Relaxed structures: amorphous Al37Si33B30 oxynitride with 21% N

A learned potential made each cell by melting and quenching, and DFT then relaxed it at 0 K.

A cell of the glass, with its volume free (Al15B12N13O47Si13), relaxed in r2SCAN+rVV10:
100
Lattice="10.5898 0 0 0 10.5898 0 0 0 10.5898" pbc="T T T"
O 0.47 5.778 0.032
B 6.648 6.321 0.129
Al 0.079 7.638 0.158
O 6.295 0.141 0.275
O 1.969 7.781 0.281
O 6.266 5.071 0.444
Al 2.233 5.918 0.436
O 5.015 2.433 0.546
O 0.453 3.137 0.485
B 1.269 1.89 0.579
B 3.263 8.274 0.645
N 6.559 7.568 0.926
O 8.542 10.554 0.912
B 7.282 0.491 1.192
Si 3.606 2.158 1.172
O 10.031 8.381 1.576
O 0.645 1.274 1.672
O 2.9 3.536 1.657
O 3.812 7.768 1.846
Si 9.024 9.517 2.103
Al 10.413 2.828 2.169
O 2.125 5.852 2.212
O 7.024 1.207 2.305
B 6.97 7.712 2.256
O 3.685 1.098 2.41
O 8.784 3.09 2.368
N 7.545 8.943 2.813
O 6.262 3.596 2.892
Al 0.816 0.074 3.038
Si 3.256 6.753 2.979
O 1.858 9.293 3.041
Si 7.461 2.56 3.128
O 6.886 6.556 3.128
Al 2.701 4.136 3.296
O 9.725 10.378 3.27
O 0.806 3.587 3.376
O 4.194 5.447 3.378
Al 5.849 5.021 3.671
Si 3.221 1.298 3.975
O 1.644 1.027 4.194
O 3.461 2.863 4.311
B 7.367 6.507 4.469
N 2.813 7.396 4.489
Si 2.53 9.144 4.518
Si 7.362 9.254 4.514
O 6.343 0.209 4.74
N 3.856 10.33 4.673
N 7.748 2.441 4.825
O 1.822 5.134 4.796
O 5.778 8.67 4.808
B 5.183 9.92 4.772
Si 0.459 4.076 4.93
O 8.141 7.562 4.863
O 9.611 4.761 5.033
N 6.831 5.456 5.214
B 1.967 6.471 5.214
Si 6.763 1.497 5.823
Al 8.184 4.021 5.784
N 1.511 9.274 5.856
N 8.469 9.526 5.85
N 0.762 2.901 6.096
O 5.428 2.267 6.233
O 1.102 6.82 6.212
B 8.343 8.137 6.201
B 0.898 8.135 6.493
B 8.687 0.14 6.704
B 10.251 2.145 6.685
N 10.077 0.684 6.866
O 9.203 2.931 7.109
Al 6.704 5.991 7.11
N 7.488 0.79 7.214
O 3.076 4.798 7.227
Si 0.759 10.138 7.155
N 7.979 7.366 7.279
Al 1.915 3.516 7.373
O 7.377 4.4 7.409
O 0.095 8.62 7.502
Al 4.657 2.416 7.733
O 5.124 6.31 7.749
O 2.944 2.179 7.789
Si 4.084 5.271 8.383
O 1.743 10.476 8.358
Al 8.217 3.333 8.496
O 4.845 0.852 8.651
O 0.97 3.988 8.729
O 4.964 3.86 8.758
Al 6.615 0.578 8.946
Si 7.987 7.86 8.897
Al 3.016 0.851 8.984
O 6.938 9.179 9.102
O 7.085 2.362 9.444
O 7.176 6.539 9.463
O 9.391 7.974 9.646
O 9.073 4.208 9.718
O 3.401 5.671 9.803
Si 0.037 4.321 9.929
Al 5.932 3.538 10.271
O 4.087 8.98 10.442
N 2.476 1.533 10.587
Al 5.859 9.016 10.58

A cell of the glass, with its volume free (Al14B12N12O47Si13), relaxed in r2SCAN+rVV10:
98
Lattice="10.9605 0 0 0 10.9605 0 0 0 10.9605" pbc="T T T"
O 8.495 1.805 0.015
N 1.771 8.239 0.055
B 1.296 9.472 0.331
B 2.725 4.525 0.735
O 2.99 5.938 0.707
O 9 10.358 0.694
N 0.815 10.585 0.87
O 8.089 3.969 0.998
O 4.627 7.613 0.971
N 7.193 6.562 1.107
O 3.554 10.292 1.178
Al 1.951 7.174 1.572
Al 7.893 2.367 1.705
Si 10.278 10.114 1.653
Si 4.138 8.982 1.833
N 1.977 4.087 1.87
O 10.432 8.545 1.906
Al 2.251 0.252 1.984
O 3.079 1.876 1.994
O 6.229 2.228 2.031
B 1.957 2.695 2.132
Al 7.963 5.275 2.144
Al 6.006 7.367 2.208
O 0.832 1.959 2.441
N 0.852 6.204 2.562
O 2.89 8.259 2.747
Al 4.729 2.133 2.835
N 5.552 9.094 2.751
O 9.139 2.36 2.896
B 1.468 4.989 2.929
O 10.167 0.004 3.023
Al 10.464 7.262 3.03
Si 10.444 1.573 3.335
O 8.97 6.271 3.265
O 5.405 6.282 3.455
O 2.044 10.702 3.587
O 7.169 4.44 3.667
O 4.921 0.693 3.781
N 4.287 3.732 3.776
Si 5.569 4.792 4.006
Si 5.436 10.177 4.034
N 1.804 4.581 4.294
Al 2.551 9.273 4.315
B 3.179 4.238 4.609
B 9.043 6.8 4.685
N 10.104 7.719 4.761
O 10.783 1.894 4.866
O 6.717 10.107 5.028
O 4.196 9.613 5.095
Al 7.709 4.675 5.441
B 1.127 5.001 5.579
O 8.23 6.288 5.599
O 1.592 8.667 5.568
O 5.924 4.701 5.725
O 3.441 4.655 5.928
Si 0.322 7.768 5.983
O 0.913 6.239 6.062
O 8.211 1.022 6.204
Si 0.409 2.4 6.27
O 8.599 3.566 6.319
O 0.639 3.978 6.351
Si 7.29 10.694 6.426
O 1.846 1.616 6.46
Al 4.587 10.165 6.736
Si 4.709 4.887 6.898
O 5.936 0.318 7.219
Si 8.662 2.236 7.195
O 8.053 9.504 7.162
B 1.975 0.66 7.39
O 4.924 6.386 7.407
O 10.697 8.339 7.403
O 3.198 10.957 7.53
N 10.325 1.92 7.562
O 4.918 8.913 7.812
Al 9.534 9.43 7.982
O 4.678 3.883 8.123
O 1.027 0.313 8.297
B 10.671 0.782 8.375
O 7.713 2.293 8.514
Si 5.037 7.527 8.561
B 3.549 10.649 8.978
Al 6.068 1.104 9.104
N 9.742 10.891 9.088
O 6.425 7.374 9.427
O 2.805 9.637 9.439
O 4.433 0.503 9.48
O 7.483 4.971 9.662
N 3.726 7.348 9.685
O 7.107 10.867 9.826
Al 4.705 3.861 9.864
B 2.786 8.371 9.964
O 5.935 2.649 10.133
Al 7.645 3.289 10.171
Si 8.577 0.26 10.332
Si 6.756 6.153 10.479
O 5.124 5.532 10.614
O 3.208 3.741 10.728
B 4.096 6.57 10.9

A cell of the glass, with its volume free (Al15B12N13O47Si13), relaxed in r2SCAN+rVV10:
100
Lattice="10.5189 0 0 0 10.5189 0 0 0 10.5189" pbc="T T T"
O 6.518 1.557 0.138
Si 8.554 9.307 0.145
Si 4.925 1.387 0.213
Si 9.882 7.211 0.266
B 7.814 1.418 0.522
O 2.251 3.107 0.63
O 8.553 2.54 0.721
O 8.376 0.208 0.85
O 4.717 6.378 0.763
O 4.549 9.009 0.938
O 1.801 9.979 0.983
O 8.459 7.89 1.134
O 0.21 2.996 1.446
O 0.317 6.552 1.359
O 4.353 1.092 1.674
B 9.364 2.952 1.733
B 1.531 3.434 1.8
Al 4.924 7.521 1.947
B 1.325 9.335 1.943
Al 4.534 10.099 2.51
O 6.445 7.335 2.7
Si 7.952 7.84 2.749
O 8.853 3.31 2.914
N 1.966 3.984 2.973
Al 0.202 6.924 3.068
N 0.925 8.72 3.057
O 8.066 9.384 3.163
O 4.49 4.534 3.313
O 4.086 8.43 3.281
O 9.035 6.928 3.471
B 3.189 4.265 3.702
O 6.614 2.123 3.763
O 7.02 4.871 3.818
Si 7.655 3.37 4.032
N 5.573 10.417 4.039
O 0.841 5.914 4.34
O 2.501 0.01 4.526
B 5.669 1.317 4.461
Si 5.559 4.87 4.526
Si 1.191 9.59 4.517
O 0.413 2.648 4.609
Si 1.133 4.119 4.637
Al 7.375 9.889 4.65
Al 4.765 8.871 4.881
O 10.398 10.421 5.037
N 2.802 4.307 5.085
Al 9.721 1.556 5.335
O 8.563 3.161 5.37
O 6.326 8.248 5.352
O 4.828 5.952 5.525
N 4.882 1.642 5.601
O 5.955 3.77 5.648
O 1.064 8.355 5.633
O 7.995 0.724 5.687
O 8.46 8.704 5.71
Al 3.433 0.57 5.965
Al 0.956 6.428 6.143
O 0.465 4.626 6.22
B 7.371 8.036 6.201
Si 3.548 5.183 6.347
O 3.797 9.26 6.337
B 5.209 2.841 6.406
Al 10.052 8.897 6.413
Al 9.552 3.759 6.729
N 2.642 6.456 6.987
O 2.637 1.59 7.136
O 10.073 2.053 7.063
O 9.999 7.13 7.054
Al 7.167 0.978 7.306
N 4.095 3.674 7.285
N 7.352 7.462 7.532
O 6.364 9.961 7.462
O 6.158 2.426 7.621
Al 3.218 8.088 7.626
B 2.952 2.752 7.713
O 10.347 9.962 7.708
N 8.648 4.797 7.858
Si 8.724 6.495 7.963
Si 9.942 0.92 8.289
Si 6.488 8.676 8.406
O 8.352 0.98 8.588
Al 5.417 3.638 8.683
O 4.922 8.249 8.803
O 2.307 3.133 8.898
B 9.413 4.84 9.118
N 2.532 8.915 9.126
O 10.272 3.916 9.514
O 5.735 5.11 9.517
N 0.451 1.028 9.583
N 9.256 6.229 9.594
O 4.466 0.264 9.658
Al 1.044 9.826 9.727
O 7.229 9.012 9.785
Si 4 9.237 9.874
Al 0.821 2.686 10.036
O 4.432 2.807 10.033
O 3.407 4.945 10.047
B 3.13 3.605 10.065
N 10.102 8.801 10.214
B 4.663 5.496 10.294

A cell of the glass, with its volume free (Al15B12N13O49Si14), relaxed in r2SCAN+rVV10:
103
Lattice="10.8931 0 0 0 10.8931 0 0 0 10.8931" pbc="T T T"
O 2.941 6.696 0.196
Al 4.57 1.802 0.296
B 0.587 3.855 0.319
Si 4.372 7.486 0.265
Al 2.601 10.132 0.309
B 1.751 6.143 0.529
O 0.518 6.893 0.474
O 9.599 9.504 0.546
Al 7.187 5.878 0.641
B 9.388 2.356 0.816
O 8.656 6.882 0.885
N 4.152 9.067 0.936
N 1.536 4.8 1.03
O 5.532 6.568 1.008
N 10.621 3.013 1.067
O 3.357 2.694 1.175
O 5.866 1.151 1.314
O 8.303 2.399 1.615
Al 10.177 6.25 1.648
Al 8.783 8.455 1.672
O 1.875 10.752 1.753
Si 2.778 3.978 1.936
Si 6.981 1.745 2.332
O 7.337 9.01 2.343
O 3.882 4.98 2.476
O 7.208 5.47 2.463
O 10.107 7.821 2.67
Al 4.447 9.209 2.684
N 9.724 4.993 2.814
Al 10.683 3.409 2.888
O 7.655 0.383 3.013
Al 5.327 5.857 2.953
B 6.999 10.12 3.032
O 1.711 3.338 3.161
B 8.367 5.183 3.259
Si 1.813 10.612 3.343
O 6.33 2.702 3.403
O 1.749 7.477 3.376
N 4.814 7.594 3.609
O 9.957 2.153 3.84
Si 0.365 8.172 3.784
O 3.108 9.651 3.779
O 5.781 9.963 3.764
O 0.508 9.783 3.868
B 2.449 2.362 3.969
O 1.862 1.134 4.096
O 3.632 2.701 4.42
Al 3.13 7.846 4.518
Al 5.27 3.205 4.704
N 5.561 5.059 4.693
N 8.176 5.283 4.705
Si 5.711 8.521 4.763
B 6.836 5.208 4.932
O 10.685 7.572 5.21
O 7.233 8.307 5.234
Si 9.932 2.146 5.433
Al 9.487 6.03 5.732
O 0.219 3.204 5.795
O 2.398 7.138 5.899
O 4.621 8.771 5.894
O 10.316 0.728 6.14
O 8.541 2.62 6.109
O 5.885 2.625 6.208
N 0.179 5.498 6.459
Si 0.917 7.011 6.462
B 7.78 8.104 6.506
B 0.647 4.184 6.65
N 8.529 6.955 6.912
Si 7.217 2.353 7.013
O 7.257 0.791 7.487
O 5.629 6.957 7.514
O 1.319 10.502 7.533
Si 10.887 0.505 7.631
O 1.451 3.821 7.71
O 0.683 7.974 7.737
Al 4.694 8.414 7.669
N 7.675 8.965 7.671
O 3.104 8.638 8.126
Si 6.892 10.334 8.213
O 5.291 10.047 8.296
O 7.386 3.264 8.351
Si 1.663 9.147 8.395
Si 8.381 7.563 8.484
N 0.133 1.971 8.641
B 6.086 6.249 8.555
B 0.761 3.252 8.745
N 9.748 0.015 8.83
O 5.531 5.069 8.931
O 7.241 6.676 9.322
B 10.05 1.29 9.417
O 9.585 7.856 9.448
Si 6.373 3.788 9.528
O 4.996 8.064 9.773
O 5.338 2.648 9.916
O 0.619 4.03 9.862
O 7.049 10.326 9.939
N 1.395 9.372 10.058
Al 5.103 9.865 10.15
Al 8.775 10.561 10.302
O 3.891 0.291 10.472
Al 10.831 8.436 10.473
O 9.262 1.458 10.599
O 7.252 4.344 10.767

A cell of the glass, with its volume free (Al14B12N12O47Si13), relaxed in r2SCAN+rVV10:
98
Lattice="10.458 0 0 0 10.458 0 0 0 10.458" pbc="T T T"
Al 4.092 1.016 0.232
N 2.717 8.123 0.334
O 5.222 9.979 0.316
Si 1.031 1.077 0.427
O 7.33 7.712 0.585
O 1.646 2.602 0.743
O 7.315 5.006 0.685
Al 1.139 4.76 1.126
Si 4.088 8.957 1.095
Al 6.869 0.255 1.257
O 3.995 2.433 1.386
O 8.595 10.229 1.38
N 0.888 6.609 1.543
B 1.953 7.594 1.467
N 0.829 0.124 1.763
B 2.552 2.767 1.825
O 10.112 4.297 1.832
B 6.669 5.059 1.809
O 3.526 10.319 1.829
N 4.857 7.657 1.933
Si 6.558 7.682 1.964
O 2.478 4.176 2.228
N 6.43 1.671 2.337
O 5.7 4.298 2.304
Si 5.198 2.767 2.574
Al 9.705 0.11 2.734
B 0.101 6.624 2.663
O 2.444 7.949 2.718
O 6.772 9.133 2.742
O 7.005 6.256 2.763
Al 2.184 0.188 2.971
O 2.253 2.004 3.031
O 9.451 1.977 2.981
Si 9.859 3.519 3.185
Si 3.863 7.361 3.338
Al 7.685 2.03 3.648
O 8.407 4.035 3.779
N 9.813 6.655 3.784
O 10.26 9.313 3.867
O 8.221 0.353 4.021
Al 2.636 3.476 4.002
O 3.897 5.898 3.984
N 4.447 2.916 4.125
Al 8.159 5.764 4.113
O 0.592 3.737 4.278
Si 7.221 9.595 4.29
O 4.206 8.451 4.451
O 2.524 10.16 4.588
Si 9.718 8.152 4.818
N 7.99 8.286 5.004
N 6.685 2.479 5.196
B 3.459 9.399 5.163
O 6.032 10.13 5.197
B 5.227 2.723 5.283
O 2.511 4.1 5.669
Al 3.525 5.603 5.688
O 7.497 6.047 5.689
B 7.207 7.378 5.872
O 2.39 6.877 5.961
Al 0.748 3.946 6.057
B 7.278 2.383 6.377
N 10.37 7.99 6.381
O 3.889 9.545 6.464
O 4.764 2.751 6.639
Si 5.514 9.475 6.615
O 10.029 2.845 6.721
N 6.153 7.879 6.713
Si 1.065 6.853 6.816
O 4.668 5.58 6.96
O 0.521 5.351 7.053
O 2.816 1.304 7.587
N 7.795 2.274 7.599
B 9.123 2.957 7.729
Si 5.414 6.744 7.785
O 5.976 10.44 7.778
Si 3.844 2.494 7.922
Al 0.043 8.888 7.998
O 1.24 10.102 8.058
B 2.142 0.494 8.432
O 1.437 7.476 8.387
O 2.804 3.632 8.48
Al 6.535 1.324 8.646
O 4.231 7.652 8.583
O 9.295 3.753 8.813
O 6.497 6.186 8.799
O 9.197 9.169 9.03
O 4.839 1.97 9.191
B 2.229 4.622 9.174
B 9.953 4.844 9.257
Si 2.835 7.299 9.299
O 2.94 5.687 9.621
O 9.387 5.998 9.572
O 0.91 4.616 9.732
O 2.457 0.651 9.88
O 10.247 1.198 9.908
Al 7.704 6.309 10.006
Al 8.965 0.019 10.105
O 7.361 0.845 10.067

A cell of the glass, with its volume free (Al15B12N13O47Si13), relaxed in r2SCAN+rVV10:
100
Lattice="10.7195 0 0 0 10.7195 0 0 0 10.7195" pbc="T T T"
O 0.434 3.145 0.123
O 6.639 6.045 0.196
O 5.415 3.638 0.407
O 8.584 7.737 0.417
O 5.617 8.785 0.374
Al 2.093 7.663 0.849
N 2.683 9.39 0.783
Si 10.008 8.267 0.873
Al 7.018 7.803 1.124
Al 3.836 4.738 1.166
Al 6.612 4.675 1.298
Al 5.732 10.523 1.307
B 0.319 3.46 1.437
N 0.426 7.176 1.408
B 0.994 5.938 1.714
O 7.238 9.645 1.79
O 3.134 3.339 1.949
O 7.756 3.606 1.948
O 0.379 4.761 1.895
N 2.563 6.085 1.857
O 9.848 9.452 1.983
B 3.149 9.806 2.128
O 8.691 1.118 2.155
O 6.231 1.34 2.348
O 0.06 2.549 2.429
O 5.246 5.14 2.351
Si 8.571 10.265 2.469
N 4.347 10.423 2.46
Si 7.6 2.197 2.709
O 6.794 7.098 2.721
O 2.276 9.43 3.17
Si 5.681 6.275 3.535
Si 3.196 3.199 3.576
Si 2.867 6.209 3.623
Al 5.054 0.85 3.653
O 4.272 7.062 3.781
Si 0.36 2.291 3.989
O 4.454 2.378 4.125
O 8.502 10.063 4.101
O 1.934 2.405 4.207
O 3.112 4.716 4.193
O 10.701 0.762 4.344
O 7.57 2.371 4.295
N 1.69 7.059 4.455
Si 1.772 8.766 4.518
O 0.097 8.864 4.541
O 6.174 5.647 4.919
Si 9.924 10.201 4.86
O 10.321 3.226 5.086
O 5.978 0.274 5.201
Al 0.153 6.947 5.436
Al 6.94 1.811 5.809
O 2.119 9.337 5.992
B 8.047 7.945 6.215
Al 6.627 4.723 6.335
N 9.356 7.712 6.27
N 6.788 8.332 6.344
Si 9.429 3.33 6.444
O 8.355 4.498 6.355
O 0.462 5.695 6.527
Si 6.029 9.895 6.483
N 9.773 10.175 6.555
N 5.945 3.069 6.681
O 4.591 9.085 6.731
N 8.661 1.796 6.811
O 3.445 2.897 7.067
B 9.944 8.837 7.075
Al 5.225 7.391 7.232
B 9.411 0.577 7.351
B 4.776 2.875 7.38
Al 3.012 9.583 7.478
O 3.433 0.618 7.585
B 0.682 4.913 7.559
B 2.755 1.857 7.688
O 10.494 3.732 7.722
O 6.05 5.759 7.697
O 3.563 6.787 7.666
N 6.413 0.21 7.786
O 10.697 8.494 8.124
Al 7.762 1.335 8.469
O 1.673 1.943 8.451
N 1.631 4.899 8.615
O 9.286 0.474 8.697
Al 4.866 0.472 8.769
O 4.838 2.378 8.827
Si 2.814 6.077 8.936
O 5.631 7.736 9.016
O 1.842 9.655 9.028
Al 0.89 3.298 9.204
B 0.564 9.105 9.203
N 4.098 9.582 9.323
Al 5.716 5.988 9.437
O 7.34 2.521 9.663
B 5.12 8.705 9.833
O 2.25 7.235 9.891
O 4.048 5.419 9.974
B 2.884 9.584 10.124
Si 5.83 2.434 10.164
O 0.013 9.103 10.393
O 5.505 0.855 10.539
